Relaxed structures from a DFT study of interstitial H in amorphous In-Ga-Zn oxide (In:Ga:Zn = 4:2:3)

They can include metastable forms and reference structures, such as a clean host or a free molecule. Learned potentials proposed many of the starting structures, and made any amorphous part.

A periodic cell (Ga16HIn32O96Zn24, charge -1), relaxed in r2SCAN:
169
Lattice="12.9054 0 0 0 12.9054 0 0 0 12.9054" pbc="T T T"
O 9.464 1.632 0.121
O 11.221 4.004 0.141
O 11.764 12.022 0.075
Ga 11.431 5.831 0.197
O 11.258 8.879 0.182
O 8.727 10.469 0.306
O 0.274 6.551 0.491
O 2.538 4.298 0.64
In 6.488 10.417 0.606
In 9.114 8.294 0.721
O 6.616 0.994 0.821
In 11.286 1.012 0.912
In 0.36 8.731 0.912
O 5.161 6.287 0.968
O 0.482 1.318 1.129
Zn 6.246 2.893 1.142
O 9.971 6.44 1.145
O 7.077 8.442 1.24
O 3.34 1.825 1.306
In 10.733 10.697 1.342
O 4.369 11.689 1.316
Ga 2.991 0.024 1.419
O 2.415 8.954 1.365
Zn 8.336 0.524 1.471
Zn 1.537 2.918 1.509
O 7.957 3.827 1.477
Zn 3.904 5.022 1.904
O 9.956 12.497 2.076
O 12.672 10.32 2.215
In 6.327 6.99 2.526
O 6.931 11.267 2.49
O 5.224 3.762 2.587
Zn 0.85 6.028 2.592
O 9.742 9.132 2.61
O 12.023 5.307 2.706
Ga 5.274 11.922 2.93
O 2.729 6.142 2.955
O 11.451 1.741 3.127
Zn 4.085 2.204 3.115
Ga 8.449 3.263 3.093
Zn 2.501 8.295 3.126
In 10.166 6.231 3.235
O 2.322 12.829 3.187
O 8.465 1.396 3.328
O 1.131 3.092 3.402
O 0.54 7.819 3.448
O 5.26 0.727 3.503
In 0.538 0.983 3.501
O 8.12 6.479 3.463
In 8.079 9.854 3.536
In 11.929 3.648 3.931
O 9.82 4.151 3.955
O 6.415 8.627 4.033
Ga 12.871 10.537 3.985
In 10.126 0.195 4.057
O 4.336 10.897 4.13
O 12.192 12.257 4.332
Zn 6.799 1.336 4.402
O 5.465 5.989 4.366
O 7.236 3.343 4.55
Ga 5.507 4.122 4.721
Ga 2.928 11.935 4.736
O 3.886 3.161 4.796
Zn 3.511 6.303 4.785
O 9.09 11.226 4.801
O 3.239 8.244 4.904
Ga 12.515 7.714 5.039
O 11.883 9.462 5.094
O 1.504 10.732 5.053
O 11.005 6.667 5.159
In 7.261 7.052 5.285
In 4.962 9.308 5.445
In 1.932 3.438 5.528
O 0.966 1.341 5.581
Zn 8.818 3.991 5.71
O 12.857 4.15 5.724
O 6.772 0.412 6.086
O 10.395 0.615 6.073
O 8.648 8.473 6.099
O 2.679 5.38 6.211
In 10.205 9.985 6.247
O 3.511 12.748 6.242
Zn 7.835 11.755 6.251
O 6.343 10.533 6.432
In 12.389 12.826 6.415
O 8.315 5.663 6.485
O 0.752 7.662 6.547
O 5.878 4.11 6.642
In 2.037 9.315 6.562
H 7.262 0.977 6.723
O 10.225 3.304 6.809
In 9.949 6.812 7.046
O 6.113 7.592 7.006
O 3.846 9.956 7.116
Zn 2.323 1.009 7.226
Zn 4.82 11.684 7.234
Ga 9.505 1.681 7.361
Ga 1.753 6.327 7.467
O 11.499 11.19 7.503
O 2.565 2.984 7.645
In 11.999 3.955 7.593
O 10.831 8.49 7.649
Zn 7.204 2.694 7.684
In 7.347 9.22 7.746
O 8.774 10.837 7.704
Zn 4.381 3.615 7.806
O 0.726 0.047 8.023
In 6.651 5.716 7.967
O 0.637 5.25 8.463
O 1.292 9.941 8.546
O 10.878 5.582 8.594
O 2.778 7.217 8.725
In 12.184 9.502 8.709
Zn 10.076 11.878 8.739
O 10.474 0.96 8.819
O 5.574 2.252 8.777
O 7.798 4.115 8.921
O 5.452 12.021 9.024
O 3.024 0.663 9.103
O 12.653 2.721 9.145
O 8.141 6.891 9.097
O 5.158 4.931 9.196
Zn 12.404 0.808 9.434
In 2.021 11.795 9.392
Ga 4.789 0.743 9.505
In 1.672 3.288 9.589
Ga 12.329 6.044 9.792
O 6.932 9.477 9.831
Zn 3.888 6.102 9.974
O 12.879 7.785 9.951
In 9.275 5.195 10.056
In 1.998 8.601 10.19
In 6.469 3.455 10.442
O 11.052 10.03 10.381
Zn 5.28 10.637 10.433
Ga 7.334 7.764 10.528
O 3.261 10.419 10.497
O 9.363 12.215 10.482
O 10.164 3.36 10.595
O 0.437 12.396 10.639
O 2.972 4.421 10.748
In 9.564 1.322 10.852
O 7.482 1.644 10.89
O 0.162 4.719 11.001
In 8.568 10.525 11.126
O 10.919 6.306 11.245
O 5.898 6.899 11.204
Zn 10.965 8.275 11.214
O 4.767 1.094 11.346
Ga 11.843 3.339 11.369
O 1.753 2.082 11.451
O 2.979 7.173 11.518
O 8.807 8.358 11.481
O 11.954 1.522 11.646
Zn 12.38 10.908 11.564
O 7.976 4.769 11.702
O 6.615 11.611 11.737
O 1.022 9.617 11.933
Ga 6.438 0.554 11.962
In 1.747 5.59 12.14
Ga 0.79 0.624 12.157
In 3.582 2.749 12.188
O 5.478 3.674 12.338
O 4.892 9.559 12.443
Zn 6.378 5.475 12.529
Zn 4.621 7.682 12.542
In 2.945 10.378 12.738
Zn 9.208 3.665 12.891
O 2.077 12.304 12.887

A periodic cell (Ga16HIn32O96Zn24, charge -1), relaxed in HSE06:
169
Lattice="12.9054 0 0 0 12.9054 0 0 0 12.9054" pbc="T T T"
O 9.505 1.63 0.11
O 11.194 4.063 0.119
Ga 11.404 5.886 0.15
O 11.233 8.91 0.145
O 11.733 12.007 0.064
O 8.671 10.489 0.313
O 0.252 6.576 0.479
O 2.524 4.307 0.628
In 6.45 10.401 0.635
In 9.101 8.325 0.718
O 6.635 1.008 0.823
In 11.313 0.984 0.902
In 0.334 8.759 0.869
O 5.185 6.292 0.991
O 0.493 1.318 1.114
Zn 6.247 2.909 1.146
O 9.989 6.494 1.161
O 7.071 8.428 1.235
O 3.34 1.834 1.301
In 10.709 10.707 1.33
O 4.362 11.716 1.323
Ga 2.979 0.037 1.415
O 2.365 8.987 1.363
Zn 8.367 0.563 1.465
Zn 1.547 2.915 1.523
O 7.972 3.807 1.498
Zn 3.901 5.038 1.897
O 9.974 12.508 2.084
O 12.632 10.298 2.208
In 6.358 6.986 2.538
O 6.897 11.246 2.502
O 5.215 3.768 2.585
Zn 0.826 6.058 2.586
O 9.714 9.185 2.584
O 12.023 5.286 2.734
O 2.716 6.154 2.942
Ga 5.261 11.946 2.928
O 11.478 1.732 3.131
Zn 4.094 2.214 3.123
Ga 8.452 3.254 3.117
Zn 2.473 8.293 3.115
In 10.172 6.192 3.237
O 2.317 12.835 3.185
O 8.483 1.393 3.342
O 1.14 3.075 3.414
O 5.266 0.739 3.516
In 0.547 0.984 3.524
O 8.138 6.481 3.482
O 0.531 7.819 3.477
In 8.08 9.883 3.542
In 11.943 3.63 3.935
O 9.83 4.13 3.969
O 6.448 8.626 4.045
Ga 12.853 10.523 3.973
In 10.146 0.194 4.06
O 4.332 10.91 4.119
O 12.209 12.252 4.333
Zn 6.811 1.331 4.41
O 5.48 5.99 4.369
O 7.234 3.34 4.559
Ga 5.512 4.129 4.738
Ga 2.913 11.925 4.726
O 3.882 3.187 4.801
Zn 3.507 6.306 4.771
O 9.095 11.223 4.816
O 3.265 8.251 4.879
O 1.504 10.703 5.022
Ga 12.501 7.722 5.055
O 11.857 9.461 5.079
O 11.003 6.662 5.156
In 7.272 7.05 5.3
In 4.971 9.331 5.402
In 1.936 3.437 5.544
O 0.976 1.328 5.59
Zn 8.836 3.983 5.728
O 12.854 4.102 5.731
O 6.83 0.416 6.093
O 10.43 0.623 6.064
O 8.653 8.459 6.127
O 2.643 5.394 6.191
O 3.494 12.715 6.238
In 10.2 9.972 6.257
Zn 7.848 11.735 6.284
O 6.348 10.52 6.43
In 12.393 12.805 6.414
O 8.324 5.659 6.493
O 0.763 7.684 6.547
In 2.063 9.31 6.531
H 7.367 0.971 6.69
O 5.882 4.11 6.653
O 10.223 3.291 6.852
In 9.954 6.804 7.037
O 6.148 7.564 7.031
O 3.869 9.921 7.087
Zn 2.317 0.995 7.229
Zn 4.807 11.661 7.241
Ga 9.535 1.651 7.378
Ga 1.745 6.335 7.466
O 11.51 11.164 7.479
In 11.996 3.958 7.594
O 10.87 8.461 7.615
Zn 7.196 2.662 7.709
O 2.576 2.982 7.659
In 7.335 9.212 7.742
O 8.782 10.802 7.729
Zn 4.397 3.609 7.828
O 0.716 0.029 8.02
In 6.666 5.697 7.979
O 0.625 5.258 8.453
O 1.326 9.935 8.522
O 10.872 5.579 8.591
O 2.775 7.208 8.728
In 12.233 9.468 8.651
O 10.477 0.905 8.842
O 5.569 2.245 8.806
Zn 10.121 11.785 8.806
O 7.795 4.097 8.93
O 5.452 12.018 9.026
O 3.034 0.608 9.082
O 12.667 2.729 9.124
O 8.143 6.859 9.132
O 5.176 4.931 9.215
Zn 12.412 0.823 9.427
In 2.002 11.782 9.393
Ga 4.782 0.732 9.515
In 1.661 3.318 9.581
Ga 12.316 6.057 9.782
O 6.904 9.469 9.823
O 12.903 7.781 9.919
In 9.274 5.17 10.049
Zn 3.878 6.093 9.969
In 2.002 8.593 10.184
O 11.122 10.061 10.29
Zn 5.247 10.633 10.421
In 6.483 3.441 10.45
Ga 7.339 7.769 10.527
O 3.244 10.409 10.499
O 9.352 12.191 10.52
O 10.166 3.338 10.579
O 0.454 12.424 10.643
O 2.947 4.438 10.745
In 9.555 1.304 10.846
O 7.481 1.628 10.906
O 0.139 4.738 11.001
O 10.899 6.352 11.216
O 5.912 6.918 11.226
Zn 10.912 8.338 11.17
In 8.442 10.568 11.152
O 4.759 1.108 11.348
O 1.788 2.093 11.419
Ga 11.826 3.354 11.383
O 2.965 7.17 11.524
O 8.791 8.418 11.475
Zn 12.379 10.931 11.538
O 11.987 1.547 11.66
O 7.981 4.753 11.698
O 6.555 11.609 11.76
O 1.02 9.624 11.912
Ga 6.415 0.559 11.979
Ga 0.823 0.66 12.141
In 1.727 5.598 12.139
In 3.581 2.772 12.187
O 5.476 3.675 12.327
Zn 6.376 5.479 12.516
O 4.855 9.558 12.488
Zn 4.616 7.675 12.551
In 2.919 10.382 12.737
Zn 9.207 3.659 12.9
O 2.079 12.309 12.883

A periodic cell (Ga16HIn32O96Zn24, charge -1), relaxed in r2SCAN:
169
Lattice="12.9054 0 0 0 12.9054 0 0 0 12.9054" pbc="T T T"
Zn 9.232 3.642 0.015
O 9.425 1.618 0.131
O 11.203 4.002 0.057
Ga 11.436 5.824 0.12
O 11.234 8.956 0.12
O 11.89 12.034 0.091
O 2.094 12.216 0.055
O 8.687 10.507 0.321
O 0.275 6.531 0.514
O 2.538 4.274 0.649
In 9.11 8.338 0.739
In 6.459 10.385 0.671
O 6.635 1.002 0.835
In 11.267 1.041 0.922
In 0.336 8.694 0.884
O 5.14 6.253 0.95
O 10.028 6.492 1.139
O 7.042 8.354 1.095
O 0.477 1.262 1.213
Zn 6.304 2.916 1.161
O 3.357 1.772 1.347
In 10.739 10.724 1.337
O 4.454 11.644 1.342
O 2.4 8.901 1.36
Ga 3.057 12.865 1.444
Zn 8.331 0.478 1.508
Zn 1.538 2.873 1.492
O 8.024 3.811 1.54
Zn 3.882 5.028 1.911
O 9.993 12.519 2.073
O 12.666 10.257 2.207
In 6.329 6.99 2.481
O 5.202 3.754 2.564
Zn 0.812 6.002 2.569
O 9.689 9.219 2.622
O 6.962 11.197 2.573
O 11.991 5.243 2.727
O 2.697 6.108 2.983
Ga 5.313 11.882 2.985
O 11.443 1.754 3.12
Zn 4.114 2.158 3.124
Zn 2.494 8.243 3.118
Ga 8.468 3.2 3.154
In 10.152 6.148 3.223
O 2.344 12.778 3.187
O 8.462 1.342 3.383
O 1.137 3.074 3.39
O 8.117 6.422 3.425
O 5.287 0.692 3.524
In 0.554 0.955 3.455
O 0.534 7.791 3.451
In 8.124 9.88 3.78
In 11.947 3.612 3.971
O 6.384 8.598 3.971
Ga 12.88 10.493 3.969
In 10.173 0.224 4.08
O 9.799 4.069 4.137
O 4.309 10.87 4.139
O 5.462 5.989 4.346
O 12.22 12.223 4.271
Zn 6.819 1.22 4.495
O 7.154 3.295 4.503
Ga 5.474 4.121 4.638
Ga 2.916 11.92 4.748
O 3.882 3.134 4.785
Zn 3.513 6.295 4.8
O 3.239 8.235 4.905
O 9.101 11.419 4.912
Ga 12.514 7.71 5.028
O 11.012 6.653 5.141
O 11.866 9.451 5.095
O 1.474 10.743 5.114
In 7.293 7.053 5.233
In 4.997 9.302 5.415
O 1.05 1.276 5.529
In 1.933 3.434 5.486
O 12.878 4.143 5.739
Zn 8.617 3.913 5.763
O 8.594 8.676 5.795
O 10.684 0.785 6.033
O 2.711 5.362 6.244
In 10.192 10.06 6.232
O 6.692 0.565 6.271
O 6.414 10.609 6.332
O 3.521 12.714 6.261
Zn 7.848 12.018 6.435
In 12.546 12.709 6.356
O 8.357 5.684 6.477
O 5.842 4.106 6.602
O 0.723 7.682 6.567
In 2.106 9.282 6.567
In 10.052 6.735 7.031
O 6.204 7.614 6.975
O 3.929 9.934 7.105
Zn 2.36 1.011 7.169
Zn 6.637 2.198 7.221
O 8.588 2.607 7.167
Zn 4.917 11.707 7.158
Ga 10.307 1.96 7.406
Ga 1.704 6.29 7.461
O 11.556 11.163 7.466
O 2.565 2.956 7.604
In 12.056 3.818 7.678
O 10.627 8.527 7.675
In 7.372 9.294 7.672
O 8.785 10.895 7.745
Zn 4.31 3.751 7.769
In 6.68 5.713 7.934
O 0.784 0.058 8.033
H 8.287 3.494 8.313
O 0.541 5.257 8.407
O 1.326 9.927 8.511
O 10.838 5.552 8.607
In 12.22 9.402 8.579
O 2.765 7.167 8.708
O 5.478 2.262 8.792
O 10.563 0.848 8.893
Zn 10.185 11.756 8.86
O 7.87 4.153 8.97
O 5.316 12.023 9.029
O 8.12 6.858 9.12
O 2.942 0.797 9.223
O 5.204 4.934 9.181
O 12.802 2.694 9.446
In 2.034 11.784 9.385
Zn 12.445 0.754 9.496
Ga 4.745 0.748 9.557
In 1.931 2.79 9.668
Ga 12.331 6.044 9.761
O 6.883 9.494 9.772
O 12.883 7.784 9.864
Zn 3.847 6.018 9.956
In 9.321 5.256 10.163
In 1.993 8.563 10.168
O 11.135 10.071 10.242
In 6.473 3.393 10.406
Zn 5.238 10.607 10.431
O 10.2 3.335 10.507
Ga 7.31 7.794 10.496
O 3.239 10.402 10.483
O 9.39 12.19 10.562
O 2.981 4.275 10.725
O 0.482 12.362 10.667
O 7.482 1.588 10.84
In 9.588 1.31 10.878
O 0.081 4.846 11.077
Zn 10.872 8.366 11.147
O 10.878 6.402 11.227
O 5.906 6.891 11.189
In 8.426 10.571 11.151
Ga 11.918 3.288 11.257
O 4.776 1.083 11.384
O 2.98 7.099 11.484
O 8.775 8.429 11.453
Zn 12.374 10.861 11.544
O 11.934 1.491 11.735
O 1.772 1.975 11.671
O 7.977 4.711 11.713
O 6.551 11.596 11.758
O 1.025 9.557 11.912
Ga 6.454 0.546 11.984
In 1.747 5.52 12.108
Ga 0.737 0.492 12.279
In 3.625 2.722 12.289
O 5.522 3.645 12.33
O 4.876 9.533 12.433
Zn 6.375 5.468 12.496
Zn 4.625 7.651 12.519
In 2.929 10.312 12.739

A periodic cell (Ga16HIn32O96Zn24, charge -1), relaxed in HSE06:
169
Lattice="12.9054 0 0 0 12.9054 0 0 0 12.9054" pbc="T T T"
Zn 9.244 3.631 0.02
O 11.198 4.039 0.039
O 9.468 1.609 0.118
Ga 11.422 5.857 0.101
O 11.218 8.969 0.107
O 11.848 12.012 0.084
O 2.094 12.211 0.061
O 8.654 10.518 0.327
O 0.261 6.547 0.506
O 2.531 4.278 0.638
In 9.103 8.354 0.744
In 6.442 10.372 0.689
O 6.657 1.015 0.83
In 11.293 1.007 0.915
In 0.315 8.713 0.863
O 5.161 6.263 0.968
O 7.046 8.352 1.106
O 0.487 1.249 1.214
Zn 6.313 2.93 1.162
O 10.041 6.524 1.155
O 3.36 1.775 1.346
In 10.718 10.726 1.337
O 4.453 11.669 1.349
O 2.36 8.929 1.353
Ga 3.05 12.87 1.446
Zn 8.362 0.516 1.502
Zn 1.554 2.864 1.506
O 8.046 3.792 1.552
Zn 3.885 5.041 1.903
O 10.01 12.528 2.081
O 12.634 10.245 2.206
In 6.348 6.992 2.495
O 5.199 3.759 2.563
Zn 0.792 6.021 2.554
O 9.669 9.251 2.605
O 6.934 11.164 2.588
O 11.986 5.228 2.749
O 2.688 6.117 2.967
Ga 5.31 11.898 2.982
O 11.463 1.75 3.127
Zn 4.131 2.164 3.129
Zn 2.469 8.238 3.103
Ga 8.479 3.199 3.17
In 10.152 6.124 3.226
O 2.342 12.791 3.191
O 8.482 1.347 3.39
O 1.144 3.061 3.401
O 8.127 6.432 3.443
O 5.299 0.699 3.531
In 0.558 0.958 3.47
O 0.521 7.789 3.454
In 8.125 9.883 3.785
In 11.956 3.6 3.978
O 6.383 8.589 3.978
Ga 12.864 10.495 3.962
In 10.185 0.227 4.082
O 9.806 4.064 4.146
O 4.303 10.89 4.132
O 12.232 12.228 4.283
O 5.473 5.989 4.355
Zn 6.832 1.227 4.496
O 7.158 3.302 4.505
Ga 5.481 4.129 4.651
Ga 2.9 11.916 4.742
O 3.884 3.156 4.787
Zn 3.51 6.303 4.783
O 3.247 8.243 4.881
O 9.108 11.427 4.906
Ga 12.503 7.722 5.025
O 11.012 6.654 5.138
O 11.849 9.454 5.08
O 1.477 10.715 5.082
In 7.306 7.068 5.246
In 4.988 9.324 5.373
O 1.052 1.266 5.538
In 1.94 3.435 5.493
O 12.879 4.097 5.745
Zn 8.61 3.925 5.772
O 8.57 8.724 5.751
O 10.69 0.794 6.032
O 2.674 5.374 6.215
In 10.182 10.054 6.223
O 6.733 0.579 6.268
O 6.39 10.61 6.336
O 3.491 12.675 6.273
Zn 7.846 12.001 6.421
In 12.531 12.717 6.364
O 8.376 5.703 6.486
In 2.107 9.282 6.543
O 5.865 4.108 6.613
O 0.726 7.696 6.552
In 10.092 6.702 7.034
O 6.258 7.598 7.009
O 3.933 9.882 7.084
Zn 2.347 1.001 7.169
Zn 6.668 2.188 7.243
O 8.611 2.621 7.181
Zn 4.879 11.666 7.18
Ga 10.317 1.949 7.423
Ga 1.69 6.294 7.448
O 11.552 11.149 7.441
O 2.589 2.952 7.611
O 10.638 8.508 7.639
In 12.069 3.798 7.687
In 7.351 9.31 7.664
O 8.78 10.873 7.737
Zn 4.346 3.73 7.787
O 0.77 0.045 8.035
In 6.704 5.707 7.955
H 8.298 3.491 8.323
O 0.515 5.271 8.383
In 12.224 9.394 8.547
O 1.326 9.925 8.492
O 10.833 5.538 8.617
O 2.745 7.152 8.709
O 5.494 2.249 8.807
O 10.565 0.825 8.905
Zn 10.184 11.718 8.872
O 7.876 4.138 8.98
O 5.292 12.018 9.04
O 2.936 0.779 9.221
O 5.223 4.935 9.192
O 8.13 6.822 9.167
In 2.014 11.775 9.385
Zn 12.45 0.767 9.504
O 12.829 2.7 9.457
Ga 4.735 0.744 9.564
In 1.95 2.774 9.668
Ga 12.325 6.049 9.753
O 12.881 7.786 9.832
O 6.879 9.491 9.766
Zn 3.825 5.997 9.94
In 9.327 5.236 10.174
In 1.981 8.554 10.156
O 11.162 10.084 10.2
In 6.489 3.38 10.416
Zn 5.22 10.601 10.438
O 10.206 3.312 10.509
Ga 7.321 7.803 10.497
O 3.216 10.39 10.477
O 9.361 12.179 10.559
O 2.97 4.27 10.72
O 0.494 12.375 10.676
In 9.581 1.294 10.874
O 7.484 1.579 10.855
O 0.075 4.862 11.072
Zn 10.844 8.395 11.133
O 10.867 6.421 11.215
O 5.924 6.912 11.21
In 8.379 10.591 11.173
Ga 11.918 3.296 11.263
O 4.78 1.1 11.383
O 2.965 7.091 11.48
O 8.767 8.466 11.457
Zn 12.374 10.872 11.533
O 1.814 1.974 11.664
O 7.983 4.691 11.712
O 11.977 1.505 11.753
O 6.521 11.594 11.776
O 1.017 9.551 11.895
Ga 6.441 0.545 11.994
In 1.737 5.519 12.104
Ga 0.772 0.518 12.27
In 3.635 2.738 12.296
O 5.526 3.65 12.322
Zn 6.378 5.476 12.483
Zn 4.62 7.648 12.515
O 4.848 9.539 12.462
In 2.903 10.308 12.729
